Relaxed point defects in Sc2Mo3O12 (Pbcn)

Each is one defect in a periodic cell, named by the atoms that it adds and removes. Nearby atoms may have rearranged, and its site needn't be the most stable one. Unless it was free, the lattice is the bulk crystal's, which may come from another functional.

One interstitial H atom (HMo12O48Sc8, charge +1), loosely relaxed in r2SCAN:
69
Lattice="0 9.5914 0 0 0 9.6862 13.296 0 0" pbc="T T T"
Sc 1.546 2.376 0.246
O 10.158 3.08 0.154
O 9.824 7.904 0.157
Sc 5.056 7.145 0.346
O 12.983 3.188 0.813
O 7.014 7.796 0.777
O 8.449 0.712 0.923
O 11.416 5.582 0.892
O 12.606 8.464 1.107
O 7.422 3.538 1.234
Mo 11.382 3.845 1.164
Mo 8.549 8.563 1.179
H 3.248 4.265 1.567
O 5.25 5.421 1.61
O 1.259 0.938 1.736
O 2.559 3.666 1.868
O 4.41 8.238 2.011
Mo 6.553 4.513 2.409
Mo 0.043 9.417 2.389
O 11.019 3.542 2.862
O 8.911 8.248 2.871
O 12.099 0.797 3.172
O 7.679 5.621 3.175
O 5.8 3.479 3.617
O 0.807 8.355 3.57
Mo 1.97 3.803 3.69
Mo 4.713 8.608 3.704
O 4.691 0.765 3.931
O 0.418 3.076 3.892
O 1.868 5.485 4.051
O 6.278 7.969 4.172
Sc 11.666 2.395 4.477
Sc 8.206 7.163 4.527
O 3.461 7.861 4.697
O 3.102 3.065 4.77
O 9.817 1.711 4.997
O 10.095 6.417 4.973
Sc 5.094 2.345 5.219
Sc 1.556 7.282 5.204
O 7.012 1.63 5.593
O 12.908 6.569 5.555
O 11.557 4.049 5.724
O 8.565 8.814 5.764
Mo 8.584 0.96 6.017
O 12.538 1.285 6.011
Mo 11.389 5.786 5.985
O 7.428 6.009 6.078
O 5.431 3.967 6.491
O 1.213 8.858 6.493
O 4.383 1.239 6.837
O 2.27 6.164 6.833
Mo 13.253 0.252 7.235
Mo 6.632 4.998 7.276
O 8.916 1.287 7.712
O 11.048 6.09 7.685
O 12.03 8.8 7.935
O 7.831 3.976 8.059
Mo 4.719 0.959 8.545
O 0.701 1.232 8.5
Mo 1.903 5.799 8.514
O 5.824 6.003 8.471
O 1.831 4.047 8.738
O 4.75 8.815 8.833
O 6.274 1.662 8.949
O 0.355 6.514 8.922
Sc 11.699 7.232 9.328
Sc 8.239 2.381 9.376
O 3.459 1.718 9.527
O 3.135 6.435 9.603

One interstitial H atom (HMo12O48Sc8, charge -1), loosely relaxed in r2SCAN:
69
Lattice="0 9.5914 0 0 0 9.6862 13.296 0 0" pbc="T T T"
H 11.966 2.435 0.012
O 9.789 7.89 0.08
O 9.938 3.176 0.3
Sc 1.531 2.452 0.429
Sc 5.025 7.203 0.354
O 11.391 5.419 0.694
O 6.998 7.842 0.763
O 8.449 0.713 0.925
Mo 11.526 3.68 1.094
Mo 8.557 8.566 1.142
O 0.07 3.616 1.21
O 7.234 3.565 1.223
O 12.437 8.21 1.268
O 1.027 0.778 1.606
O 5.309 5.635 1.731
O 4.353 8.36 1.984
O 2.553 3.3 2.121
Mo 13.242 9.257 2.431
Mo 6.509 4.567 2.459
O 11.129 3.292 2.79
O 8.941 8.225 2.829
O 7.739 5.567 3.236
O 12.041 0.586 3.325
O 0.895 8.284 3.552
O 5.737 3.55 3.669
Mo 1.947 3.722 3.714
Mo 4.704 8.622 3.69
O 1.803 5.474 3.92
O 4.67 0.759 4.019
O 0.423 2.921 4.083
O 6.299 7.984 4.062
Sc 11.732 2.335 4.482
Sc 8.214 7.185 4.496
O 3.516 7.8 4.698
O 3.122 3.147 4.896
O 10.099 6.432 4.88
O 9.798 1.747 5.045
Sc 1.589 7.159 5.153
Sc 5.014 2.41 5.262
O 12.903 6.553 5.522
O 6.978 1.675 5.61
O 11.503 4.047 5.687
O 8.533 8.842 5.738
Mo 11.37 5.786 5.92
Mo 8.55 0.994 6.032
O 12.483 1.224 6.122
O 7.421 6.094 6.095
O 5.443 4.035 6.521
O 1.238 8.814 6.451
O 2.258 6.073 6.807
O 4.304 1.345 6.9
Mo 0.05 0.234 7.29
Mo 6.648 5.056 7.294
O 10.984 6.132 7.595
O 8.867 1.293 7.734
O 7.853 4.02 8.035
O 12.191 8.765 8.089
O 0.841 1.27 8.478
Mo 1.927 5.747 8.51
O 5.848 6.032 8.521
Mo 4.681 0.999 8.591
O 1.958 4.008 8.759
O 4.762 8.835 8.801
O 0.348 6.397 8.904
O 6.238 1.7 8.971
Sc 11.685 7.108 9.336
Sc 8.237 2.443 9.421
O 3.141 6.517 9.534
O 3.461 1.678 9.65

One interstitial H atom (HMo12O48Sc8, atomic moments summing to 0.9 μB), loosely relaxed in r2SCAN:
69
Lattice="0 9.5914 0 0 0 9.6862 13.296 0 0" pbc="T T T"
O 10.163 3.071 0.154
O 9.819 7.926 0.154
Sc 1.569 2.408 0.308
Sc 5.051 7.14 0.339
O 12.971 3.19 0.815
O 7.011 7.813 0.779
O 8.445 0.728 0.923
O 11.392 5.582 0.911
O 12.586 8.434 1.144
O 7.449 3.548 1.203
Mo 11.373 3.841 1.183
Mo 8.546 8.58 1.177
H 3.241 4.312 1.562
O 5.306 5.443 1.611
O 1.232 0.931 1.739
O 2.533 3.7 1.832
O 4.381 8.204 2.004
Mo 6.605 4.521 2.397
Mo 0.007 9.429 2.409
O 10.988 3.534 2.869
O 8.917 8.269 2.868
O 12.048 0.804 3.17
O 7.749 5.62 3.153
O 5.877 3.485 3.61
O 0.768 8.403 3.611
Mo 1.929 3.807 3.708
Mo 4.716 8.574 3.698
O 4.785 0.726 3.906
O 1.763 5.586 3.901
O 0.312 3.126 4.047
O 6.273 7.893 4.148
Sc 11.74 2.429 4.51
Sc 8.218 7.17 4.517
O 3.182 2.995 4.666
O 3.46 7.892 4.723
O 9.823 1.733 5.009
O 10.091 6.426 4.97
Sc 1.544 7.191 5.131
Sc 5.052 2.355 5.18
O 7.022 1.656 5.595
O 12.88 6.548 5.619
O 8.558 8.826 5.736
O 11.468 4.051 5.797
Mo 8.589 0.977 6.007
Mo 11.349 5.79 6.028
O 12.527 1.248 6.053
O 7.431 6.004 6.057
O 5.442 3.964 6.497
O 1.203 8.804 6.503
O 4.392 1.24 6.831
O 2.256 6.116 6.809
Mo 13.291 0.232 7.264
Mo 6.646 4.995 7.264
O 8.928 1.278 7.713
O 10.976 6.119 7.719
O 7.862 3.981 8.037
O 12.063 8.795 7.993
Mo 4.729 0.968 8.536
O 0.763 1.225 8.514
Mo 1.895 5.774 8.492
O 5.851 6.007 8.467
O 1.834 4.026 8.714
O 4.772 8.822 8.833
O 6.286 1.679 8.934
O 0.337 6.471 8.909
Sc 11.705 7.229 9.346
Sc 8.258 2.382 9.35
O 3.477 1.721 9.528
O 3.147 6.426 9.556

Hf in place of one Sc atom (HfMo12O48Sc7, charge -1, atomic moments summing to 1.8 μB), loosely relaxed in r2SCAN:
68
Lattice="0 9.5914 0 0 0 9.6862 13.296 0 0" pbc="T T T"
O 10.13 3.091 0.131
O 9.793 7.887 0.124
Hf 1.585 2.382 0.313
Sc 5.06 7.181 0.337
O 12.974 3.082 0.734
O 7.004 7.896 0.765
O 8.502 0.756 0.901
O 11.451 5.55 0.891
O 7.43 3.56 1.205
Mo 11.387 3.804 1.151
O 12.468 8.374 1.212
Mo 8.566 8.604 1.165
O 1.214 0.821 1.62
O 5.428 5.585 1.67
O 2.274 3.438 1.963
O 4.365 8.3 1.982
Mo 6.648 4.561 2.424
Mo 13.294 9.36 2.421
O 11.052 3.504 2.859
O 8.92 8.303 2.87
O 12.089 0.803 3.197
O 7.864 5.587 3.183
O 5.877 3.544 3.64
O 0.81 8.339 3.614
Mo 1.924 3.801 3.682
Mo 4.728 8.604 3.677
O 4.784 0.756 3.931
O 1.861 5.544 3.924
O 0.364 3.107 4.093
O 6.287 7.897 4.077
Sc 11.704 2.388 4.508
Sc 8.243 7.184 4.499
O 3.176 3.103 4.71
O 3.497 7.882 4.71
O 9.796 1.709 4.971
O 10.124 6.483 4.972
Sc 5.059 2.401 5.186
Sc 1.583 7.202 5.173
O 7.007 1.688 5.604
O 12.93 6.489 5.601
O 11.434 4.038 5.762
O 8.508 8.83 5.752
Mo 8.567 0.983 6.004
Mo 11.372 5.782 6.009
O 7.422 6.036 6.042
O 12.48 1.255 6.066
O 5.428 3.996 6.51
O 1.21 8.809 6.475
O 4.388 1.277 6.818
O 2.255 6.1 6.814
Mo 13.293 0.234 7.253
Mo 6.647 5.027 7.26
O 8.92 1.296 7.702
O 11.005 6.103 7.7
O 7.866 4.004 8.014
O 12.083 8.795 8.019
Mo 4.738 0.986 8.525
O 0.821 1.255 8.485
Mo 1.916 5.801 8.525
O 5.869 6.029 8.479
O 1.852 4.023 8.824
O 4.802 8.833 8.782
O 6.29 1.699 8.948
O 0.355 6.508 8.938
Sc 8.243 2.411 9.347
Sc 11.708 7.209 9.355
O 3.173 6.511 9.549
O 3.464 1.72 9.566

Hf in place of one Sc atom (HfMo12O48Sc7, charge -3), relaxed in r2SCAN:
68
Lattice="0 9.5914 0 0 0 9.6862 13.296 0 0" pbc="T T T"
O 10.136 3.086 0.116
O 9.787 7.887 0.089
Hf 1.597 2.384 0.303
Sc 5.06 7.18 0.331
O 12.996 3.105 0.721
O 7.004 7.89 0.764
O 8.5 0.761 0.891
O 11.443 5.556 0.882
Mo 11.39 3.801 1.147
O 7.434 3.574 1.179
O 12.451 8.382 1.193
Mo 8.571 8.602 1.153
O 1.196 0.835 1.613
O 5.419 5.599 1.687
O 2.301 3.429 1.949
O 4.37 8.318 1.961
Mo 6.656 4.567 2.417
Mo 13.286 9.359 2.414
O 11.062 3.5 2.861
O 8.933 8.307 2.866
O 12.086 0.795 3.213
O 7.885 5.593 3.168
O 5.901 3.534 3.638
O 0.818 8.323 3.592
Mo 1.93 3.808 3.666
Mo 4.732 8.608 3.664
O 4.782 0.765 3.925
O 1.843 5.558 3.898
O 0.369 3.097 4.081
O 6.298 7.9 4.058
Sc 11.714 2.386 4.508
Sc 8.247 7.189 4.488
O 3.2 3.142 4.704
O 3.505 7.864 4.697
O 9.795 1.734 4.955
O 10.119 6.463 4.956
Sc 5.063 2.407 5.182
Sc 1.585 7.207 5.154
O 7.006 1.691 5.61
O 12.931 6.501 5.601
O 8.519 8.826 5.743
O 11.453 4.035 5.768
Mo 8.574 0.986 5.997
Mo 11.371 5.783 6.008
O 7.418 6.052 6.026
O 12.474 1.267 6.069
O 1.225 8.825 6.439
O 5.419 4.004 6.51
O 4.392 1.286 6.806
O 2.25 6.11 6.792
Mo 0.004 0.229 7.245
Mo 6.656 5.028 7.251
O 8.931 1.289 7.7
O 10.98 6.106 7.695
O 7.886 3.99 7.981
O 12.099 8.772 8.009
Mo 4.745 0.985 8.518
O 0.835 1.237 8.487
Mo 1.921 5.798 8.509
O 5.883 6.021 8.49
O 1.874 4.012 8.805
O 4.816 8.822 8.776
O 6.303 1.705 8.937
O 0.342 6.476 8.933
Sc 8.25 2.412 9.335
Sc 11.709 7.203 9.355
O 3.183 6.508 9.539
O 3.473 1.703 9.582

Hf in place of one Sc atom (HfMo12O48Sc7, atomic moments summing to 0.9 μB), loosely relaxed in r2SCAN:
68
Lattice="0 9.5914 0 0 0 9.6862 13.296 0 0" pbc="T T T"
O 10.143 3.094 0.12
O 9.811 7.886 0.135
Hf 1.588 2.391 0.318
Sc 5.072 7.176 0.341
O 12.972 3.066 0.728
O 7.011 7.903 0.75
O 8.518 0.756 0.903
O 11.47 5.545 0.889
Mo 11.392 3.802 1.145
O 7.44 3.552 1.209
O 12.492 8.366 1.207
Mo 8.571 8.605 1.161
O 1.21 0.813 1.613
O 5.434 5.577 1.656
O 2.283 3.432 1.966
O 4.378 8.298 1.98
Mo 6.651 4.556 2.419
Mo 0.002 9.353 2.415
O 11.064 3.507 2.853
O 8.921 8.292 2.861
O 12.102 0.794 3.191
O 7.858 5.585 3.182
O 5.864 3.547 3.63
O 0.8 8.342 3.612
Mo 1.929 3.791 3.684
Mo 4.73 8.605 3.678
O 4.78 0.756 3.937
O 1.866 5.53 3.921
O 0.376 3.093 4.091
O 6.288 7.901 4.085
Sc 11.698 2.392 4.502
Sc 8.239 7.181 4.5
O 3.167 3.093 4.72
O 3.488 7.882 4.699
O 9.811 1.696 4.977
O 10.134 6.487 4.962
Sc 5.076 2.404 5.18
Sc 1.59 7.193 5.172
O 7.013 1.683 5.605
O 12.93 6.495 5.579
O 11.446 4.04 5.752
O 8.517 8.827 5.754
Mo 8.573 0.977 6.007
Mo 11.378 5.784 5.994
O 7.433 6.03 6.046
O 12.514 1.255 6.055
O 5.434 3.997 6.504
O 1.197 8.81 6.465
O 4.386 1.285 6.827
O 2.252 6.091 6.814
Mo 0.004 0.24 7.253
Mo 6.649 5.026 7.26
O 8.929 1.291 7.702
O 11.019 6.107 7.686
O 7.86 4.001 8.023
O 12.101 8.81 8.022
Mo 4.738 0.983 8.523
O 0.822 1.262 8.477
Mo 1.924 5.805 8.526
O 5.864 6.034 8.471
O 1.851 4.031 8.832
O 4.793 8.837 8.779
O 6.289 1.685 8.943
O 0.367 6.522 8.926
Sc 8.25 2.409 9.347
Sc 11.707 7.199 9.343
O 3.46 1.708 9.556
O 3.168 6.517 9.552

Hf in place of one Sc atom (HfMo24O96Sc15, charge +1), relaxed in r2SCAN:
136
Lattice="0 9.5914 9.6862 0 9.5914 -9.6862 -13.296 9.5914 0" pbc="T T T"
O -5.851 13.146 -8.474
O -7.853 15.175 -8.023
O -8.93 17.889 -7.707
Mo -0.002 9.361 -7.272
Mo -6.637 14.151 -7.263
O -2.26 13.083 -6.84
O -1.204 10.386 -6.515
O -5.429 15.178 -6.5
O -7.42 13.142 -6.054
O -12.517 17.952 -6.068
Mo -8.577 18.197 -6.008
O -11.437 15.139 -5.732
O -7.022 17.488 -5.602
O -12.923 22.272 -5.601
Sc -1.601 11.978 -5.16
Sc -5.07 16.779 -5.178
O -10.129 12.685 -4.972
O -9.827 17.485 -4.986
O -3.484 11.289 -4.704
O -3.167 16.087 -4.71
Sc -8.227 12.003 -4.518
Sc -11.712 16.792 -4.504
O -0.362 6.497 -4.082
O -6.289 11.28 -4.076
O -4.788 8.837 -3.94
O -1.856 13.638 -3.949
O -4.779 18.428 -3.936
Mo -1.918 5.783 -3.676
Mo -4.731 10.575 -3.676
Mo -1.921 15.38 -3.689
O -0.777 10.833 -3.64
O -5.874 15.625 -3.632
O -7.87 13.588 -3.179
O -12.082 18.387 -3.184
O -8.927 20.482 -2.859
O -8.92 10.88 -2.849
O -11.018 15.687 -2.837
Mo -6.658 14.618 -2.42
Mo -13.291 19.418 -2.423
O -2.264 6.093 -1.975
O -4.379 10.887 -1.979
O -2.278 15.693 -1.992
O -1.207 8.804 -1.659
O -5.449 13.59 -1.657
O -1.203 18.409 -1.653
Mo -8.573 10.574 -1.162
O -12.502 10.869 -1.189
O -7.442 15.626 -1.21
Mo -8.578 20.168 -1.161
O -12.514 20.428 -1.213
Mo -11.375 24.973 -1.163
Mo -11.373 15.384 -1.148
O -8.516 8.846 -0.903
O -11.439 13.615 -0.864
O -8.517 18.427 -0.9
O -11.439 23.235 -0.898
O -7.029 11.278 -0.755
O -7.019 20.874 -0.756
O -12.931 25.689 -0.76
O -12.921 16.09 -0.749
Sc -1.6 7.222 -0.341
Sc -5.054 12.004 -0.334
Sc -1.593 16.774 -0.344
Sc -5.079 21.585 -0.342
O -9.853 11.3 -0.127
O -10.137 16.093 -0.133
O -9.821 20.881 -0.139
O -10.128 25.686 -0.142
O -3.157 3.102 0.144
O -3.485 7.892 0.145
O -3.165 12.693 0.138
O -3.466 17.494 0.142
Sc -8.227 7.169 0.349
Hf -11.707 11.981 0.338
Sc -8.211 16.786 0.343
Sc -11.711 21.575 0.343
O -0.33 3.083 0.744
O -6.288 7.901 0.76
O -0.367 12.691 0.762
O -6.271 17.492 0.759
O -1.848 5.534 0.898
O -4.792 10.348 0.902
O -1.859 15.143 0.904
O -4.776 19.942 0.907
Mo -1.913 3.803 1.156
O -0.781 8.343 1.213
Mo -4.732 8.608 1.167
O -5.877 13.14 1.209
Mo -1.921 13.402 1.164
O -0.779 17.947 1.213
Mo -4.714 18.202 1.167
O -12.077 10.407 1.627
O -7.866 15.177 1.657
O -12.089 19.97 1.659
O -11.024 13.053 1.958
O -8.925 17.882 1.985
O -11.022 22.68 1.991
Mo 0.001 9.352 2.425
Mo -6.656 14.15 2.422
O -4.382 8.296 2.863
O -2.28 13.092 2.86
O -4.365 17.885 2.862
O -1.206 10.379 3.191
O -5.443 15.175 3.182
O -7.441 13.143 3.632
O -12.511 17.934 3.635
Mo -11.372 13.384 3.686
Mo -8.574 18.191 3.683
Mo -11.373 22.989 3.689
O -8.518 10.346 3.944
O -11.436 15.115 3.941
O -8.515 19.93 3.95
O -7.016 17.485 4.083
O -12.929 22.278 4.091
Sc -1.59 11.989 4.493
Sc -5.065 16.773 4.503
O -10.137 12.682 4.705
O -9.821 17.475 4.706
O -3.469 11.285 4.99
O -3.165 16.083 4.99
Sc -8.212 11.99 5.193
Sc -11.71 16.794 5.181
O -0.364 6.5 5.598
O -6.273 11.284 5.608
O -1.852 13.634 5.75
Mo -4.715 10.576 6.013
O -0.779 10.83 6.064
O -5.867 15.628 6.054
O -7.86 13.596 6.502
O -12.094 18.406 6.509
O -11.024 15.691 6.824
Mo 0 9.835 7.271
Mo -6.649 14.623 7.265
O -4.362 10.889 7.711
O -5.439 13.595 8.029
O -7.431 15.633 8.475

Hf in place of one Sc atom (HfMo12O48Sc7, charge +1), relaxed in HSE06:
68
Lattice="0 9.5914 0 0 0 9.6862 13.296 0 0" pbc="T T T"
O 10.141 3.085 0.138
O 9.825 7.875 0.152
Hf 1.584 2.394 0.328
Sc 5.097 7.179 0.338
O 12.948 3.074 0.679
O 7.031 7.904 0.69
O 8.531 0.726 0.867
O 11.443 5.503 0.858
Mo 11.387 3.785 1.12
Mo 8.567 8.594 1.136
O 7.481 3.525 1.259
O 12.469 8.334 1.263
O 1.165 0.787 1.566
O 5.489 5.549 1.595
O 2.213 3.427 1.996
O 4.428 8.261 2.014
Mo 6.649 4.531 2.416
Mo 0 9.334 2.412
O 11.091 3.462 2.803
O 8.857 8.266 2.824
O 12.155 0.767 3.227
O 7.801 5.555 3.233
O 5.812 3.526 3.573
O 0.826 8.333 3.566
Mo 1.922 3.768 3.721
Mo 4.723 8.583 3.706
O 4.761 0.716 3.977
O 1.873 5.485 3.993
O 6.255 7.889 4.148
O 0.394 3.078 4.153
Sc 11.693 2.399 4.521
Sc 8.214 7.183 4.515
O 3.157 3.058 4.708
O 3.461 7.866 4.688
O 9.825 1.711 4.988
O 10.13 6.519 4.979
Sc 5.1 2.401 5.161
Sc 1.58 7.2 5.167
O 7.033 1.69 5.544
O 12.915 6.515 5.525
O 11.439 4.086 5.695
O 8.525 8.867 5.718
Mo 8.57 0.998 5.98
Mo 11.381 5.814 5.963
O 12.472 1.261 6.104
O 7.472 6.049 6.102
O 5.484 4.023 6.448
O 1.148 8.84 6.451
O 4.433 1.318 6.869
O 2.211 6.139 6.883
Mo 0.002 0.27 7.264
Mo 6.64 5.051 7.262
O 8.868 1.327 7.669
O 11.09 6.138 7.658
O 7.793 4.029 8.085
O 12.15 8.85 8.085
O 0.84 1.304 8.439
O 5.805 6.06 8.417
Mo 4.725 0.999 8.549
Mo 1.916 5.821 8.567
O 4.757 8.877 8.816
O 1.862 4.065 8.86
O 6.252 1.684 8.99
O 0.393 6.521 9
Sc 11.692 7.204 9.346
Sc 8.221 2.406 9.354
O 3.439 1.733 9.547
O 3.157 6.533 9.546

Hf in place of one Sc atom (HfMo12O48Sc7, atomic moments summing to 0.9 μB), relaxed in HSE06:
68
Lattice="0 9.5914 0 0 0 9.6862 13.296 0 0" pbc="T T T"
O 10.146 3.071 0.126
O 9.834 7.828 0.144
Hf 1.613 2.44 0.282
Sc 5.045 7.154 0.343
O 12.948 3.053 0.688
O 7.041 7.875 0.658
O 8.552 0.696 0.836
O 11.469 5.483 0.836
Mo 11.396 3.773 1.115
Mo 8.579 8.554 1.107
O 7.497 3.5 1.274
O 12.438 8.363 1.281
O 1.158 0.792 1.563
O 5.505 5.527 1.603
O 2.24 3.385 2.021
O 4.457 8.278 2.028
Mo 6.654 4.507 2.425
Mo 0.012 9.348 2.416
O 11.089 3.471 2.806
O 8.85 8.231 2.809
O 12.173 0.777 3.269
O 7.791 5.531 3.262
O 0.86 8.337 3.544
O 5.803 3.5 3.571
Mo 1.932 3.777 3.721
Mo 4.725 8.593 3.722
O 1.895 5.5 3.921
O 4.741 0.729 3.993
O 0.393 3.114 4.168
O 6.26 7.907 4.18
Sc 11.707 2.409 4.516
Sc 8.21 7.186 4.505
O 3.166 3.088 4.738
O 3.472 7.864 4.692
O 10.1 6.502 4.948
O 9.815 1.721 4.964
Sc 5.082 2.402 5.178
Sc 1.577 7.167 5.181
O 12.879 6.514 5.436
O 7.024 1.674 5.532
O 11.413 4.081 5.703
O 8.543 8.868 5.712
Mo 11.368 5.817 5.935
Mo 8.572 1.001 5.964
O 12.473 1.311 6.122
O 7.483 6.061 6.121
O 5.502 4.023 6.44
O 1.115 8.843 6.417
O 2.138 6.099 6.792
O 4.428 1.325 6.883
Mo 13.295 0.285 7.259
Mo 6.65 5.049 7.271
O 11.093 6.179 7.619
O 8.874 1.339 7.651
O 7.797 4.023 8.102
O 12.113 8.908 8.075
O 0.879 1.289 8.429
O 5.799 6.044 8.417
Mo 4.742 0.98 8.559
Mo 1.953 5.859 8.551
O 4.778 8.854 8.794
O 1.893 4.043 8.893
O 6.274 1.666 8.998
O 0.384 6.628 8.972
Sc 11.798 7.199 9.328
Sc 8.238 2.385 9.36
O 3.482 1.685 9.588
O 3.179 6.521 9.66

Hf in place of one Sc atom (HfMo12O48Sc7, charge -1, atomic moments summing to 1.8 μB), loosely relaxed in HSE06:
68
Lattice="0 9.5914 0 0 0 9.6862 13.296 0 0" pbc="T T T"
O 10.151 3.065 0.126
O 9.783 7.841 0.108
Hf 1.623 2.314 0.272
Sc 5.055 7.227 0.3
O 12.961 3.096 0.655
O 7.011 7.931 0.706
O 8.554 0.72 0.837
O 11.423 5.502 0.852
Mo 11.402 3.779 1.106
Mo 8.568 8.591 1.116
O 7.521 3.549 1.283
O 12.427 8.302 1.302
O 1.123 0.756 1.576
O 5.508 5.556 1.595
O 2.167 3.432 2.014
O 4.397 8.233 2.038
Mo 6.649 4.538 2.43
Mo 13.282 9.303 2.437
O 11.118 3.436 2.792
O 8.889 8.266 2.807
O 12.152 0.723 3.291
O 7.789 5.568 3.276
O 5.808 3.523 3.569
O 0.855 8.306 3.568
Mo 1.902 3.79 3.72
Mo 4.72 8.591 3.715
O 4.721 0.727 3.943
O 1.881 5.511 3.973
O 6.287 7.95 4.135
O 0.373 3.109 4.192
Sc 8.228 7.208 4.501
Sc 11.711 2.373 4.561
O 3.154 3.081 4.7
O 3.503 7.852 4.732
O 9.78 1.74 4.905
O 10.137 6.556 4.961
Sc 5.056 2.372 5.214
Sc 1.589 7.223 5.225
O 7.033 1.676 5.487
O 12.927 6.465 5.52
O 11.368 4.093 5.683
O 8.559 8.878 5.71
Mo 8.573 1.019 5.944
Mo 11.371 5.814 5.954
O 7.486 6.114 6.114
O 12.334 1.344 6.179
O 5.535 4.05 6.423
O 1.168 8.751 6.474
O 4.498 1.321 6.826
O 2.227 6.079 6.886
Mo 13.279 0.259 7.234
Mo 6.67 5.078 7.26
O 8.878 1.384 7.624
O 11.064 6.101 7.647
O 7.859 4.093 8.07
O 12.121 8.766 8.085
O 0.902 1.324 8.417
O 5.815 6.06 8.422
Mo 4.759 1.003 8.573
Mo 1.911 5.782 8.574
O 4.688 8.825 8.826
O 1.89 4.038 8.851
O 6.289 1.822 8.983
O 0.375 6.46 9.012
Sc 8.191 2.423 9.338
Sc 11.706 7.235 9.304
O 3.147 6.483 9.575
O 3.483 1.725 9.683

Hf in place of one Sc atom (HfMo12O48Sc7, charge -3), loosely relaxed in HSE06:
68
Lattice="0 9.5914 0 0 0 9.6862 13.296 0 0" pbc="T T T"
O 10.122 3.064 0.123
O 9.771 7.843 0.074
Hf 1.595 2.344 0.289
Sc 5.066 7.201 0.296
O 12.929 3.07 0.667
O 8.516 0.708 0.826
O 11.409 5.502 0.848
O 7.025 7.869 0.752
Mo 11.372 3.774 1.114
Mo 8.576 8.572 1.123
O 7.521 3.572 1.254
O 12.357 8.328 1.293
O 1.136 0.77 1.54
O 5.48 5.552 1.633
O 2.194 3.392 1.996
O 4.376 8.222 2.044
Mo 6.658 4.54 2.428
Mo 13.287 9.314 2.431
O 11.072 3.463 2.81
O 8.919 8.272 2.826
O 12.139 0.764 3.272
O 7.813 5.561 3.266
O 0.896 8.297 3.55
O 5.849 3.503 3.569
Mo 1.91 3.792 3.697
Mo 4.74 8.583 3.708
O 4.761 0.724 3.926
O 1.87 5.531 3.946
O 0.357 3.102 4.138
O 6.311 7.931 4.1
Sc 11.736 2.373 4.514
Sc 8.264 7.206 4.486
O 3.205 3.107 4.673
O 3.544 7.863 4.762
O 9.78 1.752 4.911
O 10.147 6.524 4.941
Sc 5.039 2.388 5.202
Sc 1.597 7.199 5.167
O 7.028 1.673 5.523
O 12.928 6.488 5.556
O 11.406 4.082 5.715
O 8.566 8.871 5.708
Mo 8.58 1.016 5.946
Mo 11.377 5.809 5.972
O 12.386 1.299 6.124
O 7.499 6.123 6.094
O 5.535 4.055 6.406
O 1.151 8.842 6.383
O 4.457 1.342 6.814
O 2.204 6.123 6.837
Mo 13.278 0.252 7.239
Mo 6.687 5.072 7.242
O 8.919 1.374 7.621
O 11.041 6.14 7.648
O 7.869 4.058 8.041
O 12.125 8.815 8.106
O 0.87 1.266 8.419
O 5.843 6.044 8.426
Mo 1.906 5.803 8.547
Mo 4.752 1.018 8.55
O 6.327 1.756 8.945
O 1.858 4.05 8.866
O 4.819 8.856 8.888
O 0.352 6.486 8.998
Sc 8.193 2.405 9.329
Sc 11.733 7.232 9.367
O 3.201 6.49 9.518
O 3.447 1.745 9.582
